Relaxed structures from a DFT study of the reaction Ga(CH3)2* + H* → GaCH3* + CH4(g) (elimination from an adsorbed fragment; the group's CH3 leaves with the other site's H) at neighbouring atoms of two dimers in one row (Ge-Ga(CH3)2 and Ge-H) on otherwise H-covered Ge(001)-2×1

They can include metastable forms and reference structures, such as a clean host or a free molecule. Learned potentials proposed many of the starting structures, and made any amorphous part.

A slab (C2GaGe112H53), relaxed in r2SCAN+rVV10 with the first 64 atoms held:
168
Lattice="16.001 0 0 0 16.001 0 0 0 27.5" pbc="T T F"
H 2 0.829 6
H 6 0.829 6
H 10.001 0.829 6
H 14.001 0.829 6
H 2 3.171 6
H 6 3.171 6
H 10.001 3.171 6
H 14.001 3.171 6
H 2 4.829 6
H 6 4.829 6
H 10.001 4.829 6
H 14.001 4.829 6
H 2 7.171 6
H 6 7.171 6
H 10.001 7.171 6
H 14.001 7.171 6
H 2 8.83 6
H 6 8.83 6
H 10.001 8.83 6
H 14.001 8.83 6
H 2 11.172 6
H 6 11.172 6
H 10.001 11.172 6
H 14.001 11.172 6
H 2 12.83 6
H 6 12.83 6
H 10.001 12.83 6
H 14.001 12.83 6
H 2 15.172 6
H 6 15.172 6
H 10.001 15.172 6
H 14.001 15.172 6
Ge 2 2 7
Ge 6 2 7
Ge 10.001 2 7
Ge 14.001 2 7
Ge 2 6 7
Ge 6 6 7
Ge 10.001 6 7
Ge 14.001 6 7
Ge 2 10.001 7
Ge 6 10.001 7
Ge 10.001 10.001 7
Ge 14.001 10.001 7
Ge 2 14.001 7
Ge 6 14.001 7
Ge 10.001 14.001 7
Ge 14.001 14.001 7
Ge 0 2 8.414
Ge 4 2 8.414
Ge 8.001 2 8.414
Ge 12.001 2 8.414
Ge 0 6 8.414
Ge 4 6 8.414
Ge 8.001 6 8.414
Ge 12.001 6 8.414
Ge 0 10.001 8.414
Ge 4 10.001 8.414
Ge 8.001 10.001 8.414
Ge 12.001 10.001 8.414
Ge 0 14.001 8.414
Ge 4 14.001 8.414
Ge 8.001 14.001 8.414
Ge 12.001 14.001 8.414
Ge 4.031 0 9.822
Ge 7.969 0 9.822
Ge 12.032 0 9.823
Ge 15.969 0 9.823
Ge 4.033 4.001 9.823
Ge 7.97 4 9.822
Ge 12.032 4 9.822
Ge 15.969 4 9.822
Ge 4.031 8 9.821
Ge 7.969 8.001 9.822
Ge 12.032 8 9.821
Ge 15.969 8.001 9.823
Ge 4.032 12.001 9.822
Ge 7.97 12.001 9.822
Ge 12.033 12.002 9.821
Ge 15.969 12 9.824
Ge 2 -0.001 11.149
Ge 10 0 11.149
Ge 2 3.999 11.148
Ge 10 4 11.15
Ge 2.001 8.001 11.149
Ge 10.002 8.001 11.147
Ge 2.001 11.999 11.15
Ge 10.003 12.003 11.146
Ge 5.999 0 11.319
Ge 14 -0.001 11.322
Ge 6.002 4.002 11.321
Ge 14 4 11.321
Ge 5.999 8.001 11.318
Ge 14 8 11.321
Ge 6 12 11.319
Ge 14 11.999 11.322
Ge 1.999 1.999 12.512
Ge 10 2 12.512
Ge 1.998 5.999 12.511
Ge 10.004 6.003 12.511
Ge 2.002 10 12.515
Ge 10.004 10.002 12.505
Ge 2 14 12.513
Ge 9.999 14.001 12.511
Ge 6 2 12.78
Ge 13.998 2 12.784
Ge 6.006 6.004 12.783
Ge 13.997 6 12.783
Ge 6.005 10.001 12.78
Ge 13.996 9.999 12.785
Ge 6 14.001 12.78
Ge 13.999 13.999 12.784
Ge 0.117 1.999 14.072
Ge 3.883 1.998 14.07
Ge 8.117 2.001 14.069
Ge 11.88 2 14.074
Ge 0.116 5.999 14.07
Ge 3.884 5.998 14.067
Ge 8.126 6.026 14.072
Ge 11.878 6.002 14.075
Ge 0.117 10.001 14.072
Ge 3.888 10 14.074
Ge 8.125 9.976 14.058
Ge 11.876 9.995 14.074
Ge 0.117 14 14.072
Ge 3.883 13.999 14.071
Ge 8.116 13.999 14.071
Ge 11.88 13.999 14.073
Ge 0.752 -0.001 15.332
Ge 3.248 -0.001 15.332
Ge 8.75 0 15.331
Ge 0.753 4 15.332
Ge 3.248 3.999 15.33
Ge 8.744 4.009 15.322
Ge 11.241 4.001 15.333
Ge 0.749 7.999 15.331
Ge 3.244 7.996 15.328
Ge 11.221 7.997 15.335
Ge 0.754 11.999 15.333
Ge 3.25 12 15.335
Ge 8.743 11.986 15.316
Ge 11.239 11.997 15.329
Ge 11.245 15.999 15.333
Ge 8.713 8.013 15.408
H 0.217 -0.001 16.775
H 3.783 0 16.774
H 8.214 0 16.774
H 11.78 -0.001 16.776
H 0.22 4 16.775
H 3.786 4.003 16.772
H 8.207 3.997 16.766
H 11.772 4.002 16.777
H 0.219 7.998 16.775
H 3.772 7.986 16.775
H 11.787 8 16.769
H 0.219 11.999 16.776
H 3.787 12 16.777
H 8.212 11.986 16.762
H 11.77 11.999 16.774
H 5.907 9.753 17.073
Ga 7.745 8.038 17.638
C 6.369 9.386 17.991
H 8.885 5.912 18.531
H 6.842 10.237 18.49
H 5.593 8.999 18.654
C 8.412 6.785 18.982
H 7.613 6.458 19.65
H 9.164 7.298 19.588

A slab (CGaGe112H49), relaxed in r2SCAN+rVV10 with the first 64 atoms held:
163
Lattice="16.001 0 0 0 16.001 0 0 0 27.5" pbc="T T F"
H 2 0.829 6
H 6 0.829 6
H 10.001 0.829 6
H 14.001 0.829 6
H 2 3.171 6
H 6 3.171 6
H 10.001 3.171 6
H 14.001 3.171 6
H 2 4.829 6
H 6 4.829 6
H 10.001 4.829 6
H 14.001 4.829 6
H 2 7.171 6
H 6 7.171 6
H 10.001 7.171 6
H 14.001 7.171 6
H 2 8.83 6
H 6 8.83 6
H 10.001 8.83 6
H 14.001 8.83 6
H 2 11.172 6
H 6 11.172 6
H 10.001 11.172 6
H 14.001 11.172 6
H 2 12.83 6
H 6 12.83 6
H 10.001 12.83 6
H 14.001 12.83 6
H 2 15.172 6
H 6 15.172 6
H 10.001 15.172 6
H 14.001 15.172 6
Ge 2 2 7
Ge 6 2 7
Ge 10.001 2 7
Ge 14.001 2 7
Ge 2 6 7
Ge 6 6 7
Ge 10.001 6 7
Ge 14.001 6 7
Ge 2 10.001 7
Ge 6 10.001 7
Ge 10.001 10.001 7
Ge 14.001 10.001 7
Ge 2 14.001 7
Ge 6 14.001 7
Ge 10.001 14.001 7
Ge 14.001 14.001 7
Ge 0 2 8.414
Ge 4 2 8.414
Ge 8.001 2 8.414
Ge 12.001 2 8.414
Ge 0 6 8.414
Ge 4 6 8.414
Ge 8.001 6 8.414
Ge 12.001 6 8.414
Ge 0 10.001 8.414
Ge 4 10.001 8.414
Ge 8.001 10.001 8.414
Ge 12.001 10.001 8.414
Ge 0 14.001 8.414
Ge 4 14.001 8.414
Ge 8.001 14.001 8.414
Ge 12.001 14.001 8.414
Ge 15.963 0 9.824
Ge 4.035 4.003 9.829
Ge 7.968 4.002 9.829
Ge 12.017 4.006 9.836
Ge 15.964 4.001 9.824
Ge 4.029 7.995 9.815
Ge 7.97 7.998 9.819
Ge 12.047 7.99 9.81
Ge 15.977 7.999 9.819
Ge 4.029 12.007 9.815
Ge 7.97 12.003 9.819
Ge 12.047 12.011 9.809
Ge 15.977 12.003 9.819
Ge 4.035 15.998 9.829
Ge 7.967 15.999 9.829
Ge 12.015 15.995 9.836
Ge 1.996 0.003 11.147
Ge 1.997 4 11.148
Ge 2.005 8.001 11.15
Ge 10.015 7.971 11.122
Ge 2.005 12.002 11.149
Ge 10.015 12.03 11.121
Ge 9.983 4.014 11.182
Ge 9.982 15.984 11.183
Ge 13.992 -0.001 11.324
Ge 6.007 4.007 11.338
Ge 13.993 4.001 11.324
Ge 5.992 7.988 11.306
Ge 14.01 7.992 11.311
Ge 5.993 12.013 11.306
Ge 14.01 12.009 11.311
Ge 6.006 15.994 11.338
Ge 10.102 10 12.405
Ge 1.995 2.001 12.513
Ge 9.99 1.999 12.526
Ge 1.994 5.999 12.51
Ge 2.023 10.001 12.514
Ge 1.991 14.004 12.508
Ge 9.971 6.025 12.564
Ge 9.968 13.973 12.566
Ge 5.998 10 12.726
Ge 14.032 10.001 12.75
Ge 6.001 2 12.793
Ge 13.991 2 12.787
Ge 6.008 6.015 12.811
Ge 13.991 6.001 12.787
Ge 6.008 13.986 12.811
Ge 13.986 13.999 12.787
Ge 8.18 9.999 13.848
Ge 11.924 10 14.024
Ge 0.112 2.001 14.072
Ge 3.877 2.001 14.074
Ge 8.114 1.999 14.09
Ge 11.874 1.998 14.084
Ge 0.112 6.001 14.071
Ge 3.875 6 14.069
Ge 11.876 6.01 14.092
Ge 0.13 10 14.057
Ge 3.908 10.003 14.08
Ge 0.109 14.003 14.068
Ge 3.873 14.006 14.065
Ge 11.872 13.987 14.094
Ge 8.099 6.065 14.177
Ge 8.097 13.931 14.18
Ge 0.745 0 15.332
Ge 3.24 0 15.333
Ge 0.747 4.002 15.333
Ge 3.242 4.002 15.334
Ge 11.244 4.003 15.346
Ge 0.75 8.004 15.325
Ge 3.244 7.999 15.329
Ge 11.256 8.043 15.31
Ge 0.744 12 15.322
Ge 3.238 12.009 15.324
Ge 11.249 11.954 15.314
Ge 11.242 15.996 15.347
Ge 8.746 4.006 15.363
Ge 8.76 8.149 15.409
Ge 8.751 11.843 15.416
Ge 8.744 15.992 15.364
H 11.827 8.079 16.74
H 11.823 11.919 16.743
H 8.234 0.037 16.815
H 11.786 0.002 16.786
H 0.211 4.002 16.775
H 3.777 4.005 16.776
H 8.236 3.96 16.815
H 11.787 3.998 16.786
H 0.217 8.013 16.768
H 3.761 7.986 16.778
Ga 7.836 9.988 16.807
H 0.214 11.99 16.767
H 3.748 12.035 16.776
H 0.21 15.998 16.774
H 3.777 15.997 16.775
H 5.453 10.683 17.411
C 6.166 9.975 17.835
H 5.73 8.977 17.851
H 6.392 10.285 18.857
